Relaxed structures from a DFT study of NHCHCHN adsorbed on Al/Ni-terminated NiAl(110)

They can include metastable forms and reference structures, such as a clean host or a free molecule. Learned potentials proposed many of the starting structures, and made any amorphous part.

A slab (Al32C2H3N2Ni32), relaxed in rev-vdW-DF2 with the first 32 atoms held:
71
Lattice="9.9787 0 0 -3.3262 9.408 0 0 0 22.5" pbc="T T F"
Ni 0 0 6
Al 2.495 0 6
Ni 4.989 0 6
Al 7.484 0 6
Al -0.832 2.352 6
Ni 1.663 2.352 6
Al 4.158 2.352 6
Ni 6.652 2.352 6
Ni -1.663 4.704 6
Al 0.832 4.704 6
Ni 3.326 4.704 6
Al 5.821 4.704 6
Al -2.495 7.056 6
Ni 0 7.056 6
Al 2.495 7.056 6
Ni 4.989 7.056 6
Al 0.832 1.176 8.037
Ni 3.326 1.176 8.037
Al 5.821 1.176 8.037
Ni 8.316 1.176 8.037
Ni 0 3.528 8.037
Al 2.495 3.528 8.037
Ni 4.989 3.528 8.037
Al 7.484 3.528 8.037
Al -0.832 5.88 8.037
Ni 1.663 5.88 8.037
Al 4.158 5.88 8.037
Ni 6.653 5.88 8.037
Ni -1.663 8.232 8.037
Al 0.832 8.232 8.037
Ni 3.326 8.232 8.037
Al 5.821 8.232 8.037
Al 7.482 0.001 10.034
Ni 9.96 0.004 10.022
Al -0.828 2.345 10.041
Ni -1.651 4.7 10.004
Al 0.838 4.699 10.048
Al 5.831 4.725 10.03
Ni 0.007 7.046 10.004
Al -2.492 7.054 10.033
Al 2.503 7.054 10.041
Ni 4.979 7.072 10.022
Al -0.848 9.391 10.03
Ni 4.988 0.018 10.07
Al 4.164 2.347 10.09
Ni 6.635 2.347 10.07
Ni 1.704 2.373 10.121
Ni 3.32 4.658 10.121
Ni 0.016 3.5 11.945
Ni 1.695 5.873 11.945
Ni 8.291 1.17 11.972
Ni 6.692 5.913 11.969
Ni -1.681 8.183 11.969
Ni 3.324 8.257 11.972
Ni 3.17 0.925 12.062
Al 5.826 1.173 12.149
Ni 5.173 3.759 12.062
Al 0.776 1.133 12.167
Al 7.576 3.557 12.157
Al -0.802 5.859 12.154
Al 4.179 5.947 12.168
Al 0.835 8.135 12.157
Al 5.818 8.234 12.168
Al 2.581 3.467 12.326
N 4.417 2.168 13.032
N 2.417 3.581 14.207
C 4.325 2.23 14.41
H 1.675 4.105 14.669
H 5.062 1.707 15.03
C 3.302 2.953 15
H 3.214 3.013 16.088

A slab (Al32C2H3N2Ni32), relaxed in rev-vdW-DF2 with the first 32 atoms held:
71
Lattice="9.9787 0 0 -3.3262 9.408 0 0 0 22.5" pbc="T T F"
Ni 0 0 6
Al 2.495 0 6
Ni 4.989 0 6
Al 7.484 0 6
Al -0.832 2.352 6
Ni 1.663 2.352 6
Al 4.158 2.352 6
Ni 6.652 2.352 6
Ni -1.663 4.704 6
Al 0.832 4.704 6
Ni 3.326 4.704 6
Al 5.821 4.704 6
Al -2.495 7.056 6
Ni 0 7.056 6
Al 2.495 7.056 6
Ni 4.989 7.056 6
Al 0.832 1.176 8.037
Ni 3.326 1.176 8.037
Al 5.821 1.176 8.037
Ni 8.316 1.176 8.037
Ni 0 3.528 8.037
Al 2.495 3.528 8.037
Ni 4.989 3.528 8.037
Al 7.484 3.528 8.037
Al -0.832 5.88 8.037
Ni 1.663 5.88 8.037
Al 4.158 5.88 8.037
Ni 6.653 5.88 8.037
Ni -1.663 8.232 8.037
Al 0.832 8.232 8.037
Ni 3.326 8.232 8.037
Al 5.821 8.232 8.037
Al -0.825 2.333 10.034
Ni 6.672 2.348 10.015
Ni 1.67 2.363 10.047
Al 4.181 2.385 10.005
Al 0.83 4.701 10.039
Al 5.821 4.711 10.034
Ni 8.292 4.686 9.999
Ni 4.988 7.048 10.038
Ni 4.97 0.002 10.08
Ni 3.318 4.693 10.066
Al -2.486 7.052 10.08
Ni 0.019 7.074 10.097
Al 2.503 7.054 10.059
Ni -3.287 9.39 10.085
Al -0.836 9.387 10.075
Al 4.168 9.396 10.05
Ni 3.497 1.208 11.867
Ni -0.046 3.525 11.913
Ni 5.025 3.558 11.943
Ni 8.34 1.154 11.977
Ni 6.63 5.831 11.984
Ni 1.652 5.874 11.977
Ni 3.355 8.212 11.99
Al 5.898 1.17 12.143
Al -0.857 5.8 12.069
Ni -1.688 8.196 12.075
Al 0.827 1.193 12.17
Al 7.484 3.5 12.168
Al 4.15 5.862 12.196
Al 5.83 8.201 12.177
Al 2.46 3.535 12.279
Al 0.883 8.225 12.289
N 2.293 1.871 13.252
N -0.435 8.378 13.77
H -0.477 7.482 14.267
C 2.591 1.324 14.494
C -0.525 9.405 14.727
H 2.639 2.003 15.352
H -0.389 9.092 15.766

A slab (Al32C2H3N2Ni32), relaxed in rev-vdW-DF2 with the first 32 atoms held:
71
Lattice="9.9787 0 0 -3.3262 9.408 0 0 0 22.5" pbc="T T F"
Ni 0 0 6
Al 2.495 0 6
Ni 4.989 0 6
Al 7.484 0 6
Al -0.832 2.352 6
Ni 1.663 2.352 6
Al 4.158 2.352 6
Ni 6.652 2.352 6
Ni -1.663 4.704 6
Al 0.832 4.704 6
Ni 3.326 4.704 6
Al 5.821 4.704 6
Al -2.495 7.056 6
Ni 0 7.056 6
Al 2.495 7.056 6
Ni 4.989 7.056 6
Al 0.832 1.176 8.037
Ni 3.326 1.176 8.037
Al 5.821 1.176 8.037
Ni 8.316 1.176 8.037
Ni 0 3.528 8.037
Al 2.495 3.528 8.037
Ni 4.989 3.528 8.037
Al 7.484 3.528 8.037
Al -0.832 5.88 8.037
Ni 1.663 5.88 8.037
Al 4.158 5.88 8.037
Ni 6.653 5.88 8.037
Ni -1.663 8.232 8.037
Al 0.832 8.232 8.037
Ni 3.326 8.232 8.037
Al 5.821 8.232 8.037
Al 2.497 0.014 10.041
Ni 5.01 0.009 10.049
Ni 6.646 2.345 10.049
Ni 1.66 2.374 10.042
Ni 3.315 4.714 10.021
Al 5.824 4.687 10.043
Al 2.491 7.045 10.027
Ni 4.991 7.026 10.017
Al -2.486 7.055 10.036
Ni 0.021 7.091 9.994
Al 4.152 9.389 10.037
Ni 9.963 0.011 10.051
Al -0.834 2.362 10.115
Al 4.158 2.357 10.055
Ni 8.295 4.644 10.133
Al 0.82 4.705 10.069
Ni 4.955 3.574 11.946
Ni 3.311 8.154 11.933
Ni 8.383 1.006 11.968
Ni 3.318 1.173 11.98
Ni 1.683 5.904 11.978
Ni 6.674 5.852 11.951
Al -0.794 5.979 12.038
Ni -1.641 8.258 11.966
Al 0.867 1.171 12.129
Ni 0.079 3.553 12.079
Al 5.856 8.145 12.129
Al 5.749 1.147 12.199
Al 2.519 3.54 12.171
Al 4.174 5.872 12.177
Al 0.843 8.237 12.183
Al 7.502 3.592 12.45
N 7.131 1.858 13.249
N -1.157 3.698 13.918
H -0.711 4.514 14.338
C 7.771 1.676 14.458
C 8.657 2.663 14.819
H 7.573 0.795 15.074
H -0.75 2.644 15.749

A slab (Al32C2H3N2Ni32), relaxed in rev-vdW-DF2 with the first 32 atoms held:
71
Lattice="9.9787 0 0 -3.3262 9.408 0 0 0 22.5" pbc="T T F"
Ni 0 0 6
Al 2.495 0 6
Ni 4.989 0 6
Al 7.484 0 6
Al -0.832 2.352 6
Ni 1.663 2.352 6
Al 4.158 2.352 6
Ni 6.652 2.352 6
Ni -1.663 4.704 6
Al 0.832 4.704 6
Ni 3.326 4.704 6
Al 5.821 4.704 6
Al -2.495 7.056 6
Ni 0 7.056 6
Al 2.495 7.056 6
Ni 4.989 7.056 6
Al 0.832 1.176 8.037
Ni 3.326 1.176 8.037
Al 5.821 1.176 8.037
Ni 8.316 1.176 8.037
Ni 0 3.528 8.037
Al 2.495 3.528 8.037
Ni 4.989 3.528 8.037
Al 7.484 3.528 8.037
Al -0.832 5.88 8.037
Ni 1.663 5.88 8.037
Al 4.158 5.88 8.037
Ni 6.653 5.88 8.037
Ni -1.663 8.232 8.037
Al 0.832 8.232 8.037
Ni 3.326 8.232 8.037
Al 5.821 8.232 8.037
Ni 9.972 0.004 10.023
Al -0.83 2.346 10.016
Ni -1.66 4.707 10.001
Al 0.83 4.711 10.047
Al 2.5 7.048 10.022
Al -2.493 7.056 10.041
Ni 0.003 7.056 10.009
Ni 4.987 7.069 10.014
Al 4.169 9.402 10.038
Ni 5.001 0.02 10.068
Ni 6.633 2.346 10.078
Ni 1.693 2.367 10.087
Al 4.169 2.353 10.109
Ni 3.315 4.652 10.136
Al 5.818 4.707 10.061
Al -0.834 9.406 10.06
Ni -0.033 3.509 11.924
Ni 1.678 5.909 11.948
Ni 8.354 1.183 11.956
Ni 6.689 5.905 11.977
Ni -1.68 8.189 11.98
Ni 3.331 8.192 11.954
Ni 3.212 1.107 12.059
Al 7.566 3.555 12.12
Ni 5.149 3.672 12.128
Al 4.185 5.921 12.124
Al 0.82 8.193 12.134
Al 0.805 1.146 12.158
Al 5.947 1.068 12.15
Al -0.805 5.872 12.156
Al 5.821 8.233 12.163
Al 2.383 3.524 12.271
N 4.623 2.009 13.088
C 4.798 2.817 14.176
N 2.572 3.683 14.179
H 5.745 2.761 14.727
H 1.854 4.183 14.705
C 3.736 3.524 14.791
H 3.905 3.958 15.783

A slab (Al32C2H3N2Ni32), relaxed in rev-vdW-DF2 with the first 32 atoms held:
71
Lattice="9.9787 0 0 -3.3262 9.408 0 0 0 22.5" pbc="T T F"
Ni 0 0 6
Al 2.495 0 6
Ni 4.989 0 6
Al 7.484 0 6
Al -0.832 2.352 6
Ni 1.663 2.352 6
Al 4.158 2.352 6
Ni 6.652 2.352 6
Ni -1.663 4.704 6
Al 0.832 4.704 6
Ni 3.326 4.704 6
Al 5.821 4.704 6
Al -2.495 7.056 6
Ni 0 7.056 6
Al 2.495 7.056 6
Ni 4.989 7.056 6
Al 0.832 1.176 8.037
Ni 3.326 1.176 8.037
Al 5.821 1.176 8.037
Ni 8.316 1.176 8.037
Ni 0 3.528 8.037
Al 2.495 3.528 8.037
Ni 4.989 3.528 8.037
Al 7.484 3.528 8.037
Al -0.832 5.88 8.037
Ni 1.663 5.88 8.037
Al 4.158 5.88 8.037
Ni 6.653 5.88 8.037
Ni -1.663 8.232 8.037
Al 0.832 8.232 8.037
Ni 3.326 8.232 8.037
Al 5.821 8.232 8.037
Al 7.488 0.008 10.048
Ni 9.971 0.011 10.028
Al 4.189 2.333 10.037
Ni 6.678 2.358 10.031
Ni -1.649 4.706 10.037
Al 0.832 4.682 10.022
Al 5.827 4.707 10.03
Ni -0.012 7.042 10.033
Al 7.459 7.072 10.04
Al -0.838 9.398 10.028
Ni 1.663 9.398 10.027
Al -0.808 2.377 10.098
Ni 1.69 2.366 10.059
Ni 3.333 4.7 10.105
Al 2.484 7.038 10.092
Ni 4.957 7.039 10.075
Ni 3.325 1.103 11.946
Ni 5.069 3.528 11.931
Ni 8.318 1.178 11.986
Ni 1.446 5.879 11.975
Ni 6.599 5.89 11.952
Ni -1.692 8.273 11.97
Ni 3.341 8.268 11.964
Al 0.817 1.185 12.136
Al 2.668 3.394 12.135
Ni 0.005 3.661 12.11
Al -0.983 5.959 12.124
Al 5.824 1.176 12.156
Al 7.506 3.538 12.17
Al 0.825 8.234 12.15
Al 5.811 8.245 12.162
Al 4.117 5.867 12.334
N 1.496 4.343 13.218
N 3.823 5.717 14.226
C 1.567 4.875 14.471
H 4.613 6.053 14.783
C 2.734 5.448 14.973
H 0.679 4.85 15.112
H 2.75 5.725 16.032
